Relaxed surfaces of La3Pd4Ga4 (Immm)

Miller indices refer to the conventional cell with roughly a = 4.1 Å, b = 4.4 Å, c = 26.5 Å. A slab's termination, or an adsorbate's site, needn't be the most stable one. Unless it was free, the lattice is the bulk crystal's, which may come from another functional.

A (114) slab with C added as an adsorbate (1 C, 12 Ga, 9 La and 12 Pd atoms), relaxed in r2SCAN with the first 18 atoms held:
34
Lattice="6.0475 0 0 2.5699 14.3166 0 0 0 22.7" pbc="T T F"
Ga 5.043 5.31 6.601
Ga 2.952 9.276 6.989
La 1.982 6.372 7.219
La 6.121 10.443 7.403
Pd 3.613 3.523 7.454
Pd 6.592 3.554 7.472
Pd 7.472 13.498 7.531
Pd 4.868 7.633 7.62
La 2.055 0.419 7.696
Ga 3.113 11.677 7.812
Ga 5.096 1.627 8.09
Ga 2.15 3.964 9.363
Ga 6.624 8.081 9.47
Pd 4.883 12.246 9.624
La 5.169 5.133 9.848
Pd 0.669 2.046 10.034
La 3.478 9.236 10.1
Pd 3.716 2.11 10.166
La 7.822 13.36 10.337
Pd 1.918 6.209 10.548
Ga 6.417 10.379 10.697
Ga 2.234 0.204 10.837
Ga 5.407 2.674 12.09
Pd 5.766 5.187 12.562
Pd 2.035 10.908 12.601
Pd 0.747 0.681 12.726
Pd 3.885 0.675 12.682
C 1.766 5.886 12.687
Ga 3.658 6.582 12.676
La 2.479 3.596 12.786
La 4.934 12.094 12.931
La 6.853 8.111 13.06
Ga 3.868 9.18 13.188
Ga 7.926 13.22 13.604

A (114) slab with C added as an adsorbate (1 C, 12 Ga, 9 La and 12 Pd atoms), relaxed in r2SCAN with the first 18 atoms held:
34
Lattice="6.0475 0 0 2.5699 14.3166 0 0 0 22.7" pbc="T T F"
Ga 5.043 5.31 6.601
Ga 2.952 9.276 6.989
La 1.982 6.372 7.219
La 6.121 10.443 7.403
Pd 3.613 3.523 7.454
Pd 6.592 3.554 7.472
Pd 7.472 13.498 7.531
Pd 4.868 7.633 7.62
La 2.055 0.419 7.696
Ga 3.113 11.677 7.812
Ga 5.096 1.627 8.09
Ga 2.15 3.964 9.363
Ga 6.624 8.081 9.47
Pd 4.883 12.246 9.624
La 5.169 5.133 9.848
Pd 0.669 2.046 10.034
La 3.478 9.236 10.1
Pd 3.716 2.11 10.166
La 7.804 13.349 10.368
Pd 1.98 6.218 10.583
Ga 6.397 10.359 10.725
Ga 2.215 0.193 10.85
Ga 5.312 2.519 12.105
C 5.006 9.595 12.095
La 2.27 3.599 12.52
Ga 3.565 6.695 12.504
Pd 3.784 0.633 12.744
Pd 5.355 4.98 12.653
Pd 7.945 10.936 12.691
Pd 0.732 0.625 12.753
La 6.6 7.973 12.908
La 4.886 11.944 12.937
Ga 3.509 9.113 13.349
Ga 7.87 13.217 13.646

A (114) slab (12 Ga, 9 La and 12 Pd atoms), relaxed in r2SCAN with the first 18 atoms held:
33
Lattice="6.0475 0 0 2.5699 14.3166 0 0 0 22.7" pbc="T T F"
Ga 5.043 5.31 6.601
Ga 2.952 9.276 6.989
La 1.982 6.372 7.219
La 6.121 10.443 7.403
Pd 3.613 3.523 7.454
Pd 6.592 3.554 7.472
Pd 7.472 13.498 7.531
Pd 4.868 7.633 7.62
La 2.055 0.419 7.696
Ga 3.113 11.677 7.812
Ga 5.096 1.627 8.09
Ga 2.15 3.964 9.363
Ga 6.624 8.081 9.47
Pd 4.883 12.246 9.624
La 5.169 5.133 9.848
Pd 0.669 2.046 10.034
La 3.478 9.236 10.1
Pd 3.716 2.11 10.166
La 7.823 13.343 10.352
Pd 2.055 6.221 10.578
Ga 6.388 10.389 10.716
Ga 2.227 0.196 10.838
Ga 5.333 2.515 12.112
Ga 3.818 6.782 12.397
La 2.329 3.722 12.508
Pd 2.07 10.83 12.588
Pd 3.825 0.599 12.734
Pd 5.517 4.964 12.665
Pd 0.759 0.617 12.753
La 6.862 8.014 12.8
La 4.946 12.084 12.961
Ga 3.964 9.174 13.233
Ga 7.932 13.152 13.6

A (114) slab with CH3 added as an adsorbate (1 C, 12 Ga, 3 H, 9 La and 12 Pd atoms), relaxed in r2SCAN with the first 18 atoms held:
37
Lattice="6.0475 0 0 2.5699 14.3166 0 0 0 22.7" pbc="T T F"
Ga 5.043 5.31 6.601
Ga 2.952 9.276 6.989
La 1.982 6.372 7.219
La 6.121 10.443 7.403
Pd 3.613 3.523 7.454
Pd 6.592 3.554 7.472
Pd 7.472 13.498 7.531
Pd 4.868 7.633 7.62
La 2.055 0.419 7.696
Ga 3.113 11.677 7.812
Ga 5.096 1.627 8.09
Ga 2.15 3.964 9.363
Ga 6.624 8.081 9.47
Pd 4.883 12.246 9.624
La 5.169 5.133 9.848
Pd 0.669 2.046 10.034
La 3.478 9.236 10.1
Pd 3.716 2.11 10.166
La 7.825 13.329 10.353
Pd 2.091 6.227 10.59
Ga 6.345 10.379 10.742
Ga 2.239 0.185 10.834
Ga 5.344 2.531 12.113
Ga 3.837 6.774 12.403
La 2.347 3.736 12.503
Pd 2.115 10.866 12.533
Pd 0.796 0.65 12.744
Pd 3.858 0.591 12.721
Pd 5.556 4.985 12.675
La 6.855 8.011 12.77
La 5.024 12.079 12.991
Ga 3.958 9.191 13.155
Ga 8.002 13.171 13.588
H 6.299 10.113 14.549
C 5.315 9.634 14.728
H 5.512 8.718 15.297
H 4.777 10.278 15.433

A (114) slab with CH3 added as an adsorbate (1 C, 12 Ga, 3 H, 9 La and 12 Pd atoms), relaxed in r2SCAN with the first 18 atoms held:
37
Lattice="6.0475 0 0 2.5699 14.3166 0 0 0 22.7" pbc="T T F"
Ga 5.043 5.31 6.601
Ga 2.952 9.276 6.989
La 1.982 6.372 7.219
La 6.121 10.443 7.403
Pd 3.613 3.523 7.454
Pd 6.592 3.554 7.472
Pd 7.472 13.498 7.531
Pd 4.868 7.633 7.62
La 2.055 0.419 7.696
Ga 3.113 11.677 7.812
Ga 5.096 1.627 8.09
Ga 2.15 3.964 9.363
Ga 6.624 8.081 9.47
Pd 4.883 12.246 9.624
La 5.169 5.133 9.848
Pd 0.669 2.046 10.034
La 3.478 9.236 10.1
Pd 3.716 2.11 10.166
La 7.848 13.325 10.342
Pd 2.121 6.27 10.468
Ga 2.25 0.201 10.835
Ga 6.395 10.369 10.771
Ga 5.351 2.626 12.095
Ga 3.972 6.805 12.207
La 2.403 3.871 12.562
Pd 2.142 10.831 12.578
Pd 3.895 0.641 12.692
Pd 0.791 0.702 12.726
La 6.916 7.86 12.83
Pd 5.589 5.006 12.895
La 5.001 12.139 12.959
Ga 4.081 9.188 13.166
Ga 8.003 13.189 13.56
H 2.145 5.915 14.311
C 1.127 5.482 14.453
H 1.287 4.582 15.068
H 6.666 6.167 15.148

A (114) slab with H added as an adsorbate (12 Ga, 1 H, 9 La and 12 Pd atoms), relaxed in r2SCAN with the first 18 atoms held:
34
Lattice="6.0475 0 0 2.5699 14.3166 0 0 0 22.7" pbc="T T F"
Ga 5.043 5.31 6.601
Ga 2.952 9.276 6.989
La 1.982 6.372 7.219
La 6.121 10.443 7.403
Pd 3.613 3.523 7.454
Pd 6.592 3.554 7.472
Pd 7.472 13.498 7.531
Pd 4.868 7.633 7.62
La 2.055 0.419 7.696
Ga 3.113 11.677 7.812
Ga 5.096 1.627 8.09
Ga 2.15 3.964 9.363
Ga 6.624 8.081 9.47
Pd 4.883 12.246 9.624
La 5.169 5.133 9.848
Pd 0.669 2.046 10.034
La 3.478 9.236 10.1
Pd 3.716 2.11 10.166
La 7.825 13.347 10.356
Pd 2.076 6.224 10.611
Ga 6.405 10.401 10.674
Ga 2.236 0.18 10.846
Ga 5.34 2.532 12.118
La 2.34 3.721 12.507
Ga 3.804 6.751 12.459
Pd 2.066 10.84 12.583
Pd 0.776 0.637 12.746
Pd 3.848 0.589 12.728
Pd 5.561 4.994 12.654
La 6.806 8.045 12.808
La 5.001 12.01 12.984
Ga 3.805 9.126 13.26
Ga 7.977 13.156 13.591
H 5.206 9.63 14.054

A (114) slab with H added as an adsorbate (12 Ga, 1 H, 9 La and 12 Pd atoms), relaxed in r2SCAN with the first 18 atoms held:
34
Lattice="6.0475 0 0 2.5699 14.3166 0 0 0 22.7" pbc="T T F"
Ga 5.043 5.31 6.601
Ga 2.952 9.276 6.989
La 1.982 6.372 7.219
La 6.121 10.443 7.403
Pd 3.613 3.523 7.454
Pd 6.592 3.554 7.472
Pd 7.472 13.498 7.531
Pd 4.868 7.633 7.62
La 2.055 0.419 7.696
Ga 3.113 11.677 7.812
Ga 5.096 1.627 8.09
Ga 2.15 3.964 9.363
Ga 6.624 8.081 9.47
Pd 4.883 12.246 9.624
La 5.169 5.133 9.848
Pd 0.669 2.046 10.034
La 3.478 9.236 10.1
Pd 3.716 2.11 10.166
La 7.847 13.33 10.345
Pd 2.111 6.267 10.458
Ga 6.399 10.377 10.75
Ga 2.25 0.198 10.833
Ga 5.354 2.602 12.096
Ga 3.89 6.795 12.274
La 2.415 3.852 12.556
Pd 2.128 10.845 12.57
Pd 3.891 0.628 12.694
Pd 0.79 0.685 12.725
Pd 5.554 5.004 12.826
La 6.902 7.901 12.841
La 5 12.129 12.963
Ga 4.045 9.184 13.17
Ga 7.999 13.186 13.575
H 7.012 5.525 13.708

A (114) slab with H added as an adsorbate (12 Ga, 1 H, 9 La and 12 Pd atoms), relaxed in r2SCAN with the first 18 atoms held:
34
Lattice="6.0475 0 0 2.5699 14.3166 0 0 0 22.7" pbc="T T F"
Ga 5.043 5.31 6.601
Ga 2.952 9.276 6.989
La 1.982 6.372 7.219
La 6.121 10.443 7.403
Pd 3.613 3.523 7.454
Pd 6.592 3.554 7.472
Pd 7.472 13.498 7.531
Pd 4.868 7.633 7.62
La 2.055 0.419 7.696
Ga 3.113 11.677 7.812
Ga 5.096 1.627 8.09
Ga 2.15 3.964 9.363
Ga 6.624 8.081 9.47
Pd 4.883 12.246 9.624
La 5.169 5.133 9.848
Pd 0.669 2.046 10.034
La 3.478 9.236 10.1
Pd 3.716 2.11 10.166
Pd 2.136 6.275 10.447
La 7.829 13.303 10.355
Ga 2.237 0.192 10.833
Ga 6.342 10.342 10.784
Ga 5.353 2.535 12.11
La 2.364 3.847 12.526
Ga 3.785 6.763 12.485
Pd 5.552 4.981 12.633
Pd 2.095 10.824 12.582
Pd 3.863 0.607 12.71
Pd 0.799 0.65 12.75
La 6.933 7.933 12.818
La 5.003 12.106 12.999
Ga 4.06 9.231 13.186
H 2.569 6.2 13.587
Ga 7.986 13.17 13.581

A (114) slab with S added as an adsorbate (12 Ga, 9 La, 12 Pd and 1 S atoms), relaxed in r2SCAN with the first 18 atoms held:
34
Lattice="6.0475 0 0 2.5699 14.3166 0 0 0 22.7" pbc="T T F"
Ga 5.043 5.31 6.601
Ga 2.952 9.276 6.989
La 1.982 6.372 7.219
La 6.121 10.443 7.403
Pd 3.613 3.523 7.454
Pd 6.592 3.554 7.472
Pd 7.472 13.498 7.531
Pd 4.868 7.633 7.62
La 2.055 0.419 7.696
Ga 3.113 11.677 7.812
Ga 5.096 1.627 8.09
Ga 2.15 3.964 9.363
Ga 6.624 8.081 9.47
Pd 4.883 12.246 9.624
La 5.169 5.133 9.848
Pd 0.669 2.046 10.034
La 3.478 9.236 10.1
Pd 3.716 2.11 10.166
La 7.863 13.304 10.353
Pd 2.089 6.23 10.559
Ga 6.335 10.388 10.741
Ga 2.277 0.158 10.841
Ga 5.363 2.573 12.103
Ga 3.858 6.814 12.324
La 2.36 3.768 12.512
Pd 2.123 10.945 12.486
Pd 3.91 0.633 12.705
Pd 0.892 0.76 12.74
Pd 5.558 5.019 12.662
La 6.839 8.068 12.925
Ga 3.884 9.218 13.154
La 5.154 12.051 13.171
Ga 8.117 13.269 13.548
S 5.468 9.725 14.742

A (114) slab with S added as an adsorbate (12 Ga, 9 La, 12 Pd and 1 S atoms), relaxed in r2SCAN with the first 18 atoms held:
34
Lattice="6.0475 0 0 2.5699 14.3166 0 0 0 22.7" pbc="T T F"
Ga 5.043 5.31 6.601
Ga 2.952 9.276 6.989
La 1.982 6.372 7.219
La 6.121 10.443 7.403
Pd 3.613 3.523 7.454
Pd 6.592 3.554 7.472
Pd 7.472 13.498 7.531
Pd 4.868 7.633 7.62
La 2.055 0.419 7.696
Ga 3.113 11.677 7.812
Ga 5.096 1.627 8.09
Ga 2.15 3.964 9.363
Ga 6.624 8.081 9.47
Pd 4.883 12.246 9.624
La 5.169 5.133 9.848
Pd 0.669 2.046 10.034
La 3.478 9.236 10.1
Pd 3.716 2.11 10.166
La 7.84 13.334 10.343
Pd 2.094 6.283 10.379
Ga 6.399 10.4 10.66
Ga 2.246 0.19 10.845
Ga 5.388 2.572 12.084
Ga 3.617 6.588 12.502
Pd 2.007 10.851 12.59
Pd 0.751 0.599 12.739
Pd 3.914 0.579 12.703
La 2.429 3.439 12.655
Pd 5.57 5.025 12.737
La 6.728 8.081 12.833
La 4.953 12.06 12.954
Ga 3.793 9.149 13.212
Ga 7.954 13.131 13.642
S 1.667 5.746 13.92

A (107) slab (16 Ga, 12 La and 16 Pd atoms), relaxed in r2SCAN with the first 22 atoms held:
44
Lattice="4.4338 0 0 -2.2169 19.3854 0 0 0 25.1961" pbc="T T F"
Pd 0 1.333 10.575
Pd 2.217 6.975 10.689
Ga 0 12.608 10.793
Ga 2.217 18.244 10.901
La 0 4.621 11.149
La 2.217 10.224 11.221
La 0 15.827 11.292
Ga 2.217 2.204 11.54
Ga 0 7.84 11.648
Pd 2.217 13.473 11.753
Pd 0 19.115 11.867
Pd 2.217 17.665 13.329
Pd 2.217 3.921 13.443
Ga 0 9.554 13.548
Ga 2.217 15.19 13.656
La 0 1.567 13.904
La 2.217 7.17 13.975
La 0 12.773 14.047
Ga 0 18.536 14.295
Ga 0 4.786 14.403
Pd 2.217 10.42 14.508
Pd 0 16.061 14.621
Ga 0 1.841 8.122
Pd 0 4.326 8.206
Pd 2.216 10.03 8.208
Ga -0.001 15.552 8.175
La 2.217 13.268 8.525
La 0.002 7.688 8.592
La 0 18.842 8.621
Ga 2.217 5.246 8.731
Ga -0.001 10.881 8.86
Pd 2.216 16.576 8.921
Pd 2.217 2.699 9.087
Pd 2.217 14.695 16.109
Pd 2.217 0.819 16.275
Ga 0.001 6.513 16.336
Ga 2.217 12.148 16.465
La -0.002 9.707 16.604
La 2.217 17.938 16.575
La 2.217 4.127 16.671
Ga 0.001 1.843 17.021
Pd 2.218 7.365 16.988
Pd 0 13.068 16.99
Ga 0 15.553 17.074

A (107) slab (16 Ga, 12 La and 16 Pd atoms), relaxed in r2SCAN with the first 22 atoms held:
44
Lattice="4.4338 0 0 -2.2169 19.3854 0 0 0 25.1961" pbc="T T F"
Ga 0 1.841 6.872
Ga -0.001 15.552 6.925
Pd 0 4.326 6.956
Pd 2.216 10.03 6.958
La 0.002 7.688 7.342
La 2.217 13.268 7.275
La 0 18.842 7.371
Ga 2.217 5.246 7.481
Ga -0.001 10.881 7.61
Pd 2.216 16.576 7.671
Pd 2.217 2.699 7.837
Pd 0 1.333 9.325
Pd 2.217 6.975 9.439
Ga 0 12.608 9.543
Ga 2.217 18.244 9.651
La 0 4.621 9.899
La 2.217 10.224 9.971
La 0 15.827 10.042
Ga 2.217 2.204 10.29
Ga 0 7.84 10.398
Pd 2.217 13.473 10.503
Pd 0 19.115 10.617
Pd 2.218 17.685 12.095
Pd 2.216 3.863 12.262
Ga -0.001 9.44 12.321
Ga 2.218 15.19 12.405
La 0 1.562 12.522
La 2.216 6.988 12.637
La 0.001 12.728 12.781
Ga 0.001 18.598 13.052
Pd 0.001 16.116 13.326
Ga 0 4.58 13.413
Pd 2.216 10.294 13.416
Pd 2.218 14.763 14.847
Pd 2.217 0.924 14.941
Ga 0 6.553 15.084
Ga 2.217 12.195 15.208
La 2.219 18.063 15.325
La -0.002 9.733 15.4
La 2.216 4.188 15.608
Pd 2.217 7.467 15.613
Ga 0.001 1.984 15.665
Pd 0.001 13.144 15.68
Ga 0.001 15.64 15.783

A (107) slab with C added as an adsorbate (1 C, 32 Ga, 24 La and 32 Pd atoms), relaxed in r2SCAN with the first 44 atoms held:
89
Lattice="8.8676 0 0 -2.2169 19.3854 0 0 0 25.1961" pbc="T T F"
Ga 0 1.841 6.872
Ga 4.434 1.841 6.872
Ga -0.001 15.552 6.925
Ga 4.433 15.552 6.925
Pd 0 4.326 6.956
Pd 4.434 4.326 6.956
Pd 2.216 10.03 6.958
Pd 6.65 10.03 6.958
La 0.002 7.688 7.342
La 4.436 7.688 7.342
La 2.217 13.268 7.275
La 6.651 13.268 7.275
La 0 18.842 7.371
La 4.433 18.842 7.371
Ga 2.217 5.246 7.481
Ga 6.651 5.246 7.481
Ga -0.001 10.881 7.61
Ga 4.433 10.881 7.61
Pd 2.216 16.576 7.671
Pd 6.65 16.576 7.671
Pd 2.217 2.699 7.837
Pd 6.651 2.699 7.837
Pd 0 1.333 9.325
Pd 4.434 1.333 9.325
Pd 2.217 6.975 9.439
Pd 6.651 6.975 9.439
Ga 0 12.608 9.543
Ga 4.434 12.608 9.543
Ga 2.217 18.244 9.651
Ga 6.651 18.244 9.651
La 0 4.621 9.899
La 4.434 4.621 9.899
La 2.217 10.224 9.971
La 6.651 10.224 9.971
La 0 15.827 10.042
La 4.434 15.827 10.042
Ga 2.217 2.204 10.29
Ga 6.651 2.204 10.29
Ga 0 7.84 10.398
Ga 4.434 7.84 10.398
Pd 2.217 13.473 10.503
Pd 6.651 13.473 10.503
Pd 0 19.115 10.617
Pd 4.434 19.115 10.617
Pd 2.219 17.694 12.096
Pd 6.652 17.686 12.113
Ga 0 9.579 12.2
Pd 2.206 3.833 12.297
Pd 6.661 3.829 12.3
Ga 2.228 15.195 12.425
Ga 6.642 15.184 12.397
La 0.001 1.495 12.493
La 4.435 1.593 12.564
La 2.11 6.964 12.603
La 6.758 6.961 12.596
Ga 4.435 9.237 12.55
La 0.008 12.745 12.773
La 4.428 12.677 12.79
Ga 0.014 18.614 13.068
Ga 4.424 18.604 13.068
Ga 4.435 4.722 13.196
Pd -0.011 16.123 13.316
Pd 4.447 16.116 13.333
Ga -0.001 4.58 13.43
Pd 2.214 10.237 13.443
Pd 6.656 10.236 13.453
Ga 4.436 6.881 14.713
Pd 6.647 14.718 14.825
Pd 2.157 0.992 14.946
Pd 6.709 0.995 14.937
Pd 2.227 14.727 14.858
Ga 2.206 12.153 15.199
Ga 6.666 12.161 15.195
La 0.004 9.592 15.322
La 2.219 17.9 15.288
La 6.655 18.116 15.326
Ga 0.001 6.3 15.432
Pd 2.182 7.526 15.492
Pd 6.693 7.539 15.481
C -0.001 4.179 15.561
La 4.436 9.838 15.624
Ga 4.434 1.797 15.715
Ga -0.002 2.173 15.658
La 2.406 4.285 15.661
La 6.462 4.289 15.664
Pd 0.004 13.111 15.682
Pd 4.434 13.114 15.68
Ga -0.029 15.605 15.765
Ga 4.47 15.62 15.786

A (107) slab with C added as an adsorbate (1 C, 32 Ga, 24 La and 32 Pd atoms), relaxed in r2SCAN with the first 44 atoms held:
89
Lattice="8.8676 0 0 -2.2169 19.3854 0 0 0 25.1961" pbc="T T F"
Ga 0 1.841 6.872
Ga 4.434 1.841 6.872
Ga -0.001 15.552 6.925
Ga 4.433 15.552 6.925
Pd 0 4.326 6.956
Pd 4.434 4.326 6.956
Pd 2.216 10.03 6.958
Pd 6.65 10.03 6.958
La 0.002 7.688 7.342
La 4.436 7.688 7.342
La 2.217 13.268 7.275
La 6.651 13.268 7.275
La 0 18.842 7.371
La 4.433 18.842 7.371
Ga 2.217 5.246 7.481
Ga 6.651 5.246 7.481
Ga -0.001 10.881 7.61
Ga 4.433 10.881 7.61
Pd 2.216 16.576 7.671
Pd 6.65 16.576 7.671
Pd 2.217 2.699 7.837
Pd 6.651 2.699 7.837
Pd 0 1.333 9.325
Pd 4.434 1.333 9.325
Pd 2.217 6.975 9.439
Pd 6.651 6.975 9.439
Ga 0 12.608 9.543
Ga 4.434 12.608 9.543
Ga 2.217 18.244 9.651
Ga 6.651 18.244 9.651
La 0 4.621 9.899
La 4.434 4.621 9.899
La 2.217 10.224 9.971
La 6.651 10.224 9.971
La 0 15.827 10.042
La 4.434 15.827 10.042
Ga 2.217 2.204 10.29
Ga 6.651 2.204 10.29
Ga 0 7.84 10.398
Ga 4.434 7.84 10.398
Pd 2.217 13.473 10.503
Pd 6.651 13.473 10.503
Pd 0 19.115 10.617
Pd 4.434 19.115 10.617
Pd 6.653 17.636 12.104
Pd 2.214 17.673 12.098
Pd 2.218 3.835 12.287
Pd 6.653 3.862 12.276
Ga 0.01 9.408 12.394
Ga 4.424 9.397 12.403
Ga 6.65 15.127 12.413
Ga 2.218 15.194 12.423
La -0.005 1.521 12.496
La 4.439 1.537 12.524
La 2.212 6.945 12.57
La 6.656 6.991 12.666
La 0.106 12.656 12.76
La 4.329 12.651 12.758
Ga -0.006 18.561 13.055
Ga 4.439 18.556 13.051
Pd 6.65 10.393 13.298
Pd -0.007 16.082 13.338
Pd 4.441 16.08 13.34
Ga -0.004 4.532 13.449
Ga 4.441 4.558 13.424
Pd 2.216 10.175 13.38
Pd 2.218 0.969 14.885
Pd 6.656 0.985 14.866
Pd 2.216 14.807 14.879
Pd 6.651 14.881 14.86
Ga 4.346 6.651 15.039
Ga 0.093 6.631 15.063
Ga 6.651 12.34 15.088
Pd 2.214 7.888 15.281
La 2.222 18.065 15.323
La 6.647 18.166 15.356
C 2.215 10.07 15.499
Ga 4.432 2.05 15.637
Ga 0.009 2.11 15.598
La 2.234 4.27 15.61
Ga 2.216 12.077 15.63
Pd 0.016 13.232 15.584
Pd 4.416 13.232 15.579
La 6.641 4.268 15.653
Pd 6.653 7.295 15.694
La -0.165 9.85 15.671
La 4.595 9.854 15.676
Ga -0.003 15.727 15.812
Ga 4.436 15.726 15.815

A (107) slab with C added as an adsorbate (1 C, 32 Ga, 24 La and 32 Pd atoms), relaxed in r2SCAN with the first 44 atoms held:
89
Lattice="8.8676 0 0 -2.2169 19.3854 0 0 0 25.1961" pbc="T T F"
Ga 0 1.841 6.872
Ga 4.434 1.841 6.872
Ga -0.001 15.552 6.925
Ga 4.433 15.552 6.925
Pd 0 4.326 6.956
Pd 4.434 4.326 6.956
Pd 2.216 10.03 6.958
Pd 6.65 10.03 6.958
La 0.002 7.688 7.342
La 4.436 7.688 7.342
La 2.217 13.268 7.275
La 6.651 13.268 7.275
La 0 18.842 7.371
La 4.433 18.842 7.371
Ga 2.217 5.246 7.481
Ga 6.651 5.246 7.481
Ga -0.001 10.881 7.61
Ga 4.433 10.881 7.61
Pd 2.216 16.576 7.671
Pd 6.65 16.576 7.671
Pd 2.217 2.699 7.837
Pd 6.651 2.699 7.837
Pd 0 1.333 9.325
Pd 4.434 1.333 9.325
Pd 2.217 6.975 9.439
Pd 6.651 6.975 9.439
Ga 0 12.608 9.543
Ga 4.434 12.608 9.543
Ga 2.217 18.244 9.651
Ga 6.651 18.244 9.651
La 0 4.621 9.899
La 4.434 4.621 9.899
La 2.217 10.224 9.971
La 6.651 10.224 9.971
La 0 15.827 10.042
La 4.434 15.827 10.042
Ga 2.217 2.204 10.29
Ga 6.651 2.204 10.29
Ga 0 7.84 10.398
Ga 4.434 7.84 10.398
Pd 2.217 13.473 10.503
Pd 6.651 13.473 10.503
Pd 0 19.115 10.617
Pd 4.434 19.115 10.617
Pd 2.218 17.668 12.102
Pd 6.651 17.685 12.09
Pd 2.247 3.91 12.195
Pd 6.621 3.911 12.196
Ga 0.001 9.354 12.429
Ga 4.434 9.393 12.395
Ga 2.217 15.17 12.407
Ga 6.652 15.183 12.424
La 4.434 1.526 12.521
La 2.231 6.941 12.565
La 6.636 6.945 12.571
La 0 1.627 12.696
La -0.001 12.696 12.773
La 4.439 12.707 12.772
Ga -0.004 18.59 13.055
Ga 4.44 18.593 13.054
Ga 0.001 4.66 13.286
Pd 0.005 16.095 13.335
Pd 4.431 16.097 13.333
Ga 4.433 4.547 13.396
Pd 6.651 10.148 13.501
Pd 2.217 10.168 13.492
C 0.001 3.256 14.824
Pd 2.218 14.681 14.834
Pd 6.652 14.661 14.856
Ga 4.434 6.591 15.033
Ga 0.001 6.695 14.963
Pd 2.28 0.75 15.069
Pd 6.589 0.751 15.07
Ga 2.224 12.142 15.176
Ga 6.647 12.116 15.19
La 6.651 17.81 15.298
La 2.218 17.99 15.334
Pd 2.227 7.591 15.448
La 2.133 4.108 15.539
La 6.734 4.108 15.537
Pd 6.642 7.586 15.453
La 4.427 9.732 15.52
La 0.011 9.78 15.555
Ga 4.434 1.921 15.686
Pd -0.001 13.056 15.695
Pd 4.438 13.06 15.708
Ga 0.024 15.537 15.784
Ga 4.412 15.538 15.782
Ga 0.001 1.58 15.889

A (107) slab (32 Ga, 24 La and 32 Pd atoms), relaxed in r2SCAN with the first 44 atoms held:
88
Lattice="8.8676 0 0 -2.2169 19.3854 0 0 0 25.1961" pbc="T T F"
Ga 0 1.841 6.872
Ga 4.434 1.841 6.872
Ga -0.001 15.552 6.925
Ga 4.433 15.552 6.925
Pd 0 4.326 6.956
Pd 4.434 4.326 6.956
Pd 2.216 10.03 6.958
Pd 6.65 10.03 6.958
La 0.002 7.688 7.342
La 4.436 7.688 7.342
La 2.217 13.268 7.275
La 6.651 13.268 7.275
La 0 18.842 7.371
La 4.433 18.842 7.371
Ga 2.217 5.246 7.481
Ga 6.651 5.246 7.481
Ga -0.001 10.881 7.61
Ga 4.433 10.881 7.61
Pd 2.216 16.576 7.671
Pd 6.65 16.576 7.671
Pd 2.217 2.699 7.837
Pd 6.651 2.699 7.837
Pd 0 1.333 9.325
Pd 4.434 1.333 9.325
Pd 2.217 6.975 9.439
Pd 6.651 6.975 9.439
Ga 0 12.608 9.543
Ga 4.434 12.608 9.543
Ga 2.217 18.244 9.651
Ga 6.651 18.244 9.651
La 0 4.621 9.899
La 4.434 4.621 9.899
La 2.217 10.224 9.971
La 6.651 10.224 9.971
La 0 15.827 10.042
La 4.434 15.827 10.042
Ga 2.217 2.204 10.29
Ga 6.651 2.204 10.29
Ga 0 7.84 10.398
Ga 4.434 7.84 10.398
Pd 2.217 13.473 10.503
Pd 6.651 13.473 10.503
Pd 0 19.115 10.617
Pd 4.434 19.115 10.617
Pd 2.218 17.671 12.1
Pd 6.651 17.67 12.099
Pd 2.216 3.851 12.28
Pd 6.652 3.851 12.28
Ga 0.001 9.393 12.356
Ga 4.435 9.393 12.354
Ga 2.217 15.179 12.41
Ga 6.652 15.178 12.412
La 0.001 1.537 12.52
La 4.434 1.539 12.52
La 2.218 6.964 12.624
La 6.65 6.965 12.625
La 0.001 12.704 12.785
La 4.435 12.705 12.785
Ga 0.002 18.581 13.052
Ga 4.434 18.581 13.052
Pd 0.001 16.1 13.329
Pd 4.434 16.1 13.327
Ga 0.001 4.548 13.43
Ga 4.434 4.548 13.431
Pd 2.218 10.291 13.425
Pd 6.65 10.291 13.426
Pd 2.217 14.763 14.849
Pd 2.217 0.946 14.906
Pd 6.653 0.946 14.906
Pd 6.652 14.762 14.851
Ga 0.001 6.579 15.035
Ga 4.435 6.571 15.044
Ga 2.217 12.196 15.215
Ga 6.652 12.193 15.217
La 2.218 18.066 15.326
La 6.652 18.06 15.323
La 0.002 9.725 15.428
La 4.432 9.721 15.424
Ga 4.435 2.028 15.648
La 2.217 4.22 15.634
La 6.653 4.218 15.633
Pd 2.219 7.478 15.603
Pd 6.651 7.479 15.603
Ga 0.002 2.025 15.651
Pd 0.001 13.149 15.679
Pd 4.435 13.148 15.674
Ga 0.002 15.644 15.787
Ga 4.434 15.643 15.785
